Relaxed surfaces of Zr3O (R-3)

Miller indices refer to the conventional cell with roughly a = 5.7 Å, c = 15.7 Å. A slab's termination, or an adsorbate's site, needn't be the most stable one. Unless it was free, the lattice is the bulk crystal's, which may come from another functional.

A (11-23) slab (20 O and 60 Zr atoms), relaxed in r2SCAN:
80
Lattice="10.0966 0 0 4.216 11.4842 0 0 0 27.4442" pbc="T T F"
O 9.094 4.255 7.815
O 6.515 6.215 7.879
Zr 10.337 5.718 8.518
Zr 7.514 7.867 8.535
Zr 8.146 0.03 8.624
Zr 5.405 1.996 8.61
Zr 2.813 3.895 8.705
Zr 4.911 9.697 8.692
Zr 9.95 2.659 8.917
Zr 7.296 4.536 8.856
Zr 4.693 6.49 8.908
Zr 12.092 8.453 9.029
Zr 2.617 0.702 9.069
Zr 9.489 10.424 9.202
O 11.135 4.293 10.011
O 5.862 8.1 9.988
O 13.299 10.053 10.048
O 3.733 2.408 10.051
Zr 7.56 2.084 10.929
Zr 0.161 0.274 11.004
Zr 4.98 4.082 10.974
Zr 2.249 6.018 10.982
Zr 9.681 7.841 10.955
Zr 7.068 9.791 11.023
Zr 1.989 2.795 11.442
Zr 4.123 8.502 11.42
Zr 4.598 0.939 11.507
Zr 9.438 4.643 11.466
Zr 6.719 6.635 11.508
Zr 11.611 10.387 11.488
O 8.531 0.633 12.492
O 5.859 2.557 12.498
O 10.63 6.352 12.465
O 7.964 8.27 12.492
Zr 9.151 9.962 13.436
Zr 2.301 0.409 13.535
Zr 9.733 2.283 13.47
Zr 7.038 4.218 13.454
Zr 4.403 6.153 13.55
Zr 11.864 8.01 13.477
Zr 6.775 0.98 13.909
Zr 8.889 6.72 13.895
Zr 4.141 2.911 14.009
Zr 11.524 4.864 13.967
Zr 6.254 8.656 13.99
Zr 13.656 10.591 13.975
O 7.433 10.317 14.946
O 0.545 0.757 14.952
O 5.328 4.603 14.952
O 2.662 6.522 14.979
Zr 4.478 0.45 15.937
Zr 6.574 6.239 15.936
Zr 1.681 2.486 15.956
Zr 9.169 4.372 16.024
Zr 3.854 8.231 15.978
Zr 11.303 10.079 16.002
Zr 8.915 1.116 16.44
Zr 6.224 3.083 16.421
Zr 3.611 5.033 16.49
Zr 11.043 6.855 16.462
Zr 8.312 8.792 16.47
Zr 5.732 10.789 16.515
O 10.09 2.821 17.396
O 12.254 8.581 17.433
O 9.559 10.465 17.393
O 7.43 4.774 17.457
Zr 3.803 2.449 18.242
Zr 6.459 0.688 18.375
Zr 11.297 4.421 18.415
Zr 8.599 6.384 18.536
Zr 13.439 10.215 18.527
Zr 5.996 8.338 18.588
Zr 10.479 8.979 18.74
Zr 0.93 1.359 18.82
Zr 8.381 3.177 18.752
Zr 7.887 10.878 18.835
Zr 5.778 5.006 18.909
Zr 2.955 7.155 18.926
O 6.777 6.659 19.565
O 4.198 8.618 19.629

A (11-26) slab (12 O and 36 Zr atoms), relaxed in r2SCAN:
48
Lattice="8.3474 0 0 -3.8651 9.0471 0 0 0 25.1875" pbc="T T F"
Zr 2.064 0.829 7.747
Zr 0.601 3.868 7.672
Zr -0.71 6.842 7.698
O 7.011 3.077 7.986
O 5.74 5.94 7.998
Zr 5.109 2.032 8.132
Zr 3.678 5.273 8.153
Zr 2.216 8.081 8.223
Zr -0.496 1.569 9.423
Zr 6.394 4.517 9.538
Zr -3.119 7.565 9.459
O 5.729 0.652 9.728
O 3.104 6.692 9.743
Zr 2.495 2.862 9.963
Zr 1.034 5.749 10
Zr -0.244 8.855 10.037
Zr 2.697 8.303 11.292
Zr 5.322 2.155 11.38
Zr 3.917 5.361 11.412
O 3.202 1.384 11.633
O 1.909 4.374 11.631
Zr 1.122 0.462 11.885
Zr -0.154 3.508 11.908
Zr -1.507 6.501 11.962
Zr 2.742 2.942 13.226
Zr 1.389 5.934 13.279
Zr 0.112 8.98 13.302
O -0.674 5.069 13.556
O -1.968 8.059 13.555
Zr 5.665 4.082 13.775
Zr 4.26 7.288 13.808
Zr 6.885 1.139 13.895
Zr 1.479 0.587 15.15
Zr 0.2 3.694 15.187
Zr -1.261 6.581 15.224
O 6.477 2.75 15.445
O 3.853 8.791 15.459
Zr 3.188 4.926 15.649
Zr 4.354 1.877 15.729
Zr 1.73 7.874 15.764
Zr 7.366 1.361 16.965
Zr 5.904 4.169 17.035
Zr 4.473 7.411 17.056
O 3.842 3.503 17.189
O 2.571 6.366 17.202
Zr -0.829 8.613 17.44
Zr 1.945 2.601 17.49
Zr 0.633 5.575 17.516

A (3-2-15) slab (14 O and 42 Zr atoms), relaxed in r2SCAN:
56
Lattice="6.1168 0 0 2.6372 14.7948 0 0 0 25.8761" pbc="T T F"
Zr 8.508 14.553 7.67
O 1.715 0.886 7.803
Zr 5.483 13.808 7.917
Zr 0.73 2.815 8.19
O 2.664 3.922 8.353
Zr 3.751 1.874 8.46
Zr 1.544 5.903 8.682
Zr 4.619 4.923 8.885
Zr 2.343 8.958 9.17
Zr 5.42 8.093 9.4
O 4.329 10.045 9.368
Zr 3.322 12.106 9.52
Zr 6.295 11.155 9.746
O 5.271 13.229 10.01
Zr 1.466 0.435 10.161
Zr 7.253 14.261 10.426
Zr 2.405 3.617 10.745
Zr 5.528 2.714 11.015
O 4.4 4.674 11.124
Zr 3.293 6.666 11.277
Zr 6.376 5.791 11.445
O 5.246 7.784 11.624
Zr 4.09 9.774 11.704
Zr 7.213 8.872 11.984
Zr 4.98 12.929 12.205
Zr 8.122 12 12.489
O 6.989 14.004 12.656
Zr 3.261 1.226 12.813
Zr 0.219 0.335 13.064
O 5.245 2.351 13.22
Zr 4.112 4.355 13.387
Zr 1.137 3.426 13.671
Zr 5.02 7.483 13.892
Zr 2.026 6.582 14.173
O 6.988 8.571 14.252
Zr 5.857 10.564 14.431
Zr 2.824 9.689 14.599
O 7.833 11.682 14.753
Zr 6.706 13.641 14.861
Zr 3.712 12.738 15.131
Zr 4.98 2.095 15.45
Zr 2.013 1.126 15.715
O 0.845 3.126 15.866
Zr 5.939 5.2 16.13
Zr 2.795 4.25 16.356
O 1.788 6.311 16.508
Zr 6.814 8.262 16.476
Zr 3.774 7.397 16.706
Zr 7.615 11.433 16.991
Zr 4.573 10.453 17.194
Zr 8.483 14.481 17.416
O 3.453 12.433 17.523
Zr 5.387 13.541 17.686
Zr 0.634 2.547 17.959
O 1.765 0.674 18.073
Zr 3.726 1.803 18.206

A (22-43) slab (16 O and 48 Zr atoms), relaxed in r2SCAN:
64
Lattice="9.8381 0 0 1.6397 10.7103 0 0 0 24.8661" pbc="T T F"
Zr 3.183 1.636 7.629
Zr 6.628 1.68 7.656
Zr 9.753 9.748 7.843
Zr 3.343 9.769 7.838
Zr 9.827 1.503 7.878
Zr 6.547 9.761 7.92
O 1.622 5.745 7.958
O 4.901 5.7 8.017
Zr 3.267 6.764 8.696
Zr 6.502 6.714 8.848
Zr 9.866 6.723 8.855
Zr 1.617 3.919 8.997
Zr 4.915 3.871 9.03
O 4.933 10.683 9.123
O 8.169 10.696 9.1
Zr 8.192 3.908 9.245
Zr 4.91 0.992 10.325
O 6.514 5.013 10.324
O 9.875 5.027 10.327
Zr 1.731 1.017 10.373
Zr 8.107 1 10.365
Zr 1.636 8.978 10.403
Zr 4.866 8.87 10.475
Zr 8.215 8.901 10.488
Zr 1.636 6.023 11.629
Zr 8.19 6.012 11.56
Zr 4.95 6.002 11.672
Zr 6.52 3.227 11.823
Zr 9.882 3.225 11.794
O 3.273 9.926 11.784
O 9.847 9.932 11.773
Zr 3.288 3.225 11.877
Zr 6.597 0.245 13.043
Zr 9.83 0.248 12.99
Zr 3.236 0.248 13.073
O 1.646 4.257 13.082
O 4.91 4.25 13.093
Zr 3.283 8.16 13.237
Zr 9.807 8.18 13.195
Zr 6.567 8.171 13.306
Zr 6.542 5.282 14.378
Zr 9.891 5.313 14.391
Zr 1.548 2.456 14.494
Zr 5.011 2.472 14.501
Zr 8.207 2.48 14.542
Zr 3.283 5.204 14.463
O 4.883 9.156 14.539
O 8.244 9.17 14.542
Zr 6.565 10.275 15.621
O 9.824 3.5 15.744
O 6.588 3.486 15.766
Zr 9.842 10.311 15.836
Zr 3.302 10.264 15.869
Zr 4.891 7.459 16.011
Zr 8.255 7.468 16.018
Zr 1.652 7.419 16.17
O 9.856 8.482 16.849
Zr 8.21 4.422 16.947
O 3.297 8.438 16.908
Zr 3.291 1.969 16.988
Zr 1.576 4.413 17.028
Zr 5.004 4.435 17.023
Zr 6.489 1.793 17.21
Zr 9.934 1.836 17.237

A (2-1-16) slab (12 O and 36 Zr atoms), relaxed in r2SCAN with the first 21 atoms held:
48
Lattice="8.3474 0 0 -3.8651 9.0471 0 0 0 26.1331" pbc="T T F"
Zr 0.821 2.168 10.992
Zr -0.495 5.14 10.953
Zr -1.732 8.139 10.99
O -1.287 3.016 11.321
O 5.769 6.031 11.324
Zr 6.214 0.908 11.655
Zr 4.977 3.907 11.691
Zr 3.661 6.879 11.653
Zr 3.371 1.442 12.863
Zr 2.133 4.441 12.9
Zr 0.821 7.517 12.902
O 1.287 2.333 13.234
O -1.287 8.365 13.231
Zr 0.495 0.209 13.602
Zr -0.821 3.181 13.563
Zr -2.133 6.257 13.565
Zr 5.998 0.743 14.81
Zr 4.686 3.819 14.812
Zr 3.371 6.791 14.774
O 2.578 4.667 15.141
O 1.287 7.682 15.144
O 2.849 1.116 7.677
O 1.502 4.277 7.696
Zr 1.198 2.276 7.897
Zr -0.254 5.247 7.978
Zr -1.573 8.217 7.971
Zr 6.6 2.716 9.176
Zr 5.193 5.886 9.167
Zr 4.02 8.84 9.238
O 3.132 6.734 9.35
O 5.736 0.636 9.353
Zr 3.657 1.493 9.695
Zr 2.337 4.62 9.706
Zr 1.121 7.608 9.764
Zr 1.691 2.563 15.45
Zr -0.839 8.506 15.449
Zr 0.462 5.542 15.494
Zr 0.22 0.156 16.738
Zr -1.156 3.085 16.736
Zr -2.355 6.095 16.714
O 6.446 0.987 17.095
O 5.158 3.966 17.088
Zr 4.284 1.842 17.288
Zr 3.092 4.791 17.313
Zr 1.719 7.973 17.312
Zr 1.544 2.503 18.48
Zr 0.274 5.465 18.46
Zr -1.071 8.425 18.481

A (11-20) slab (16 O and 48 Zr atoms), relaxed in r2SCAN:
64
Lattice="8.3474 0 0 -1.2345 12.1712 0 0 0 26.3601" pbc="T T F"
O 2.069 7.891 7.729
O 4.727 9.987 7.755
Zr 3.964 8.21 8.362
Zr 2.087 0.091 8.531
Zr 7.215 4.07 8.541
Zr 1.406 6.108 8.487
Zr 6.627 10.196 8.5
Zr 4.607 2.074 8.666
Zr 3.702 11.256 9.243
Zr 1.121 9.197 9.252
Zr 1.695 3.057 9.444
Zr 7.532 1.06 9.526
Zr 4.318 5.096 9.498
Zr 6.904 7.112 9.527
O 0.7 7.107 10.304
O 5.815 11.125 10.304
O 1.268 1.004 10.389
O 6.449 5.062 10.359
Zr 3.333 0.962 11.34
Zr 0.21 5.049 11.287
Zr 2.759 7.048 11.286
Zr 5.379 9.12 11.302
Zr -0.419 11.14 11.285
Zr 6.023 3.074 11.358
Zr 6.174 0.015 12.172
Zr -0.113 8.172 12.172
Zr 2.425 10.163 12.214
Zr 0.498 2.064 12.277
Zr 3.073 4.054 12.278
Zr 5.607 6.092 12.26
O 1.96 8.122 13.127
O 4.521 10.149 13.135
O 2.591 2.022 13.225
O 5.153 4.049 13.233
Zr 4.688 2.008 14.146
Zr 1.506 6.079 14.1
Zr 4.04 8.117 14.082
Zr 6.615 10.107 14.083
Zr 7.226 3.999 14.188
Zr 0.939 12.156 14.188
Zr 1.09 9.098 15.002
Zr 3.78 11.209 15.02
Zr 7.532 1.031 15.076
Zr 1.734 3.051 15.058
Zr 4.354 5.123 15.074
Zr 6.903 7.122 15.073
O 0.664 7.109 16.001
O 5.844 11.167 15.972
O 1.298 1.046 16.056
O 6.413 5.065 16.056
Zr 0.209 5.059 16.833
Zr -0.419 11.111 16.834
Zr 2.794 7.075 16.862
Zr 5.418 9.115 16.916
Zr 3.411 0.915 17.117
Zr 5.992 2.975 17.108
Zr 2.505 10.097 17.694
Zr -0.102 8.101 17.819
Zr 5.026 12.08 17.829
Zr 0.486 1.975 17.861
Zr 5.707 6.063 17.873
Zr 3.149 3.961 17.998
O 2.386 2.184 18.605
O 5.044 4.281 18.631

A (10-10) slab (14 O and 42 Zr atoms), relaxed in r2SCAN:
56
Lattice="5.6801 0 0 0 15.4903 0 0 0 24.9046" pbc="T T F"
Zr 1.042 1.146 7.605
Zr 4.591 4.035 7.603
Zr 1.102 6.399 7.64
Zr 1.107 11.557 7.647
Zr 4.577 14.262 7.629
O 2.822 5.165 7.695
Zr 4.557 9.078 7.657
O 2.822 15.487 7.757
Zr 3.806 1.371 9.114
Zr 1.836 3.762 9.08
O 0.022 5.178 9.136
Zr 3.842 6.544 9.134
O 5.659 10.323 9.105
Zr 1.888 9.009 9.218
Zr 3.756 11.652 9.21
Zr 1.858 14.113 9.164
O 2.831 0.008 10.811
Zr 4.758 3.875 10.795
Zr 0.942 6.455 10.814
Zr 4.727 9.046 10.8
O 2.836 10.33 10.849
Zr 0.931 11.613 10.785
Zr 4.676 14.212 10.84
Zr 0.99 1.288 10.861
Zr 3.803 1.341 12.422
O 0.012 5.156 12.444
Zr 1.942 8.98 12.45
Zr 1.842 14.14 12.415
O 5.668 0.007 12.461
Zr 1.877 3.822 12.482
Zr 3.838 6.514 12.49
Zr 3.738 11.674 12.455
Zr 4.69 3.875 14.044
Zr 0.922 1.288 14.109
O 2.849 5.156 14.094
Zr 1.004 6.442 14.065
Zr 4.749 9.04 14.12
O 2.844 10.323 14.056
Zr 0.953 11.608 14.105
Zr 4.738 14.198 14.09
Zr 3.822 6.541 15.741
Zr 1.924 9.002 15.695
Zr 3.792 11.645 15.686
Zr 3.844 1.401 15.825
Zr 1.874 3.792 15.79
O 0.021 10.331 15.8
Zr 1.838 14.109 15.771
O 5.658 15.475 15.768
O 2.858 5.167 17.147
O 2.858 -0.001 17.21
Zr 1.123 11.576 17.248
Zr 1.089 1.129 17.302
Zr 4.638 4.017 17.3
Zr 1.103 6.392 17.276
Zr 4.573 9.097 17.257
Zr 4.578 14.255 17.265

A (11-23) slab (10 O and 30 Zr atoms), relaxed in r2SCAN with the first 16 atoms held:
40
Lattice="6.1168 0 0 2.6372 9.4781 0 0 0 26.4408" pbc="T T F"
Zr 5.841 0.044 10.992
Zr 6.736 3.266 10.994
Zr 7.581 6.399 11.042
Zr 2.858 0.908 11.425
Zr 3.703 4.041 11.473
Zr 4.598 7.263 11.475
O 1.723 4.626 12.479
O 2.599 7.787 12.477
Zr 4.943 2.027 13.531
Zr 5.841 5.15 13.48
Zr 6.736 8.372 13.483
Zr 2.858 6.014 13.913
Zr 1.96 2.891 13.964
Zr 3.703 9.147 13.961
O 5.203 0.254 14.967
O 6.078 3.415 14.965
O 4.262 3.918 7.791
O 5.118 7.064 7.778
Zr 2.427 4.374 8.569
Zr 3.322 7.663 8.556
Zr 1.474 1.28 8.722
Zr 5.526 5.265 8.751
Zr 4.573 2.165 8.928
Zr 6.273 8.429 8.897
O 2.644 2.696 10.014
O 4.382 8.966 10.022
Zr 3.187 0.751 15.973
Zr 4.131 4.029 15.977
Zr 4.991 7.116 16.009
Zr 7.197 4.778 16.442
Zr 6.248 1.666 16.473
Zr 8.116 8 16.469
O 5.238 5.368 17.432
O 6.102 8.513 17.417
Zr 2.464 2.736 18.335
Zr 3.264 5.851 18.41
Zr 4.15 9.103 18.423
Zr 4.512 0.424 18.846
Zr 5.483 3.638 18.844
Zr 6.309 6.769 18.775
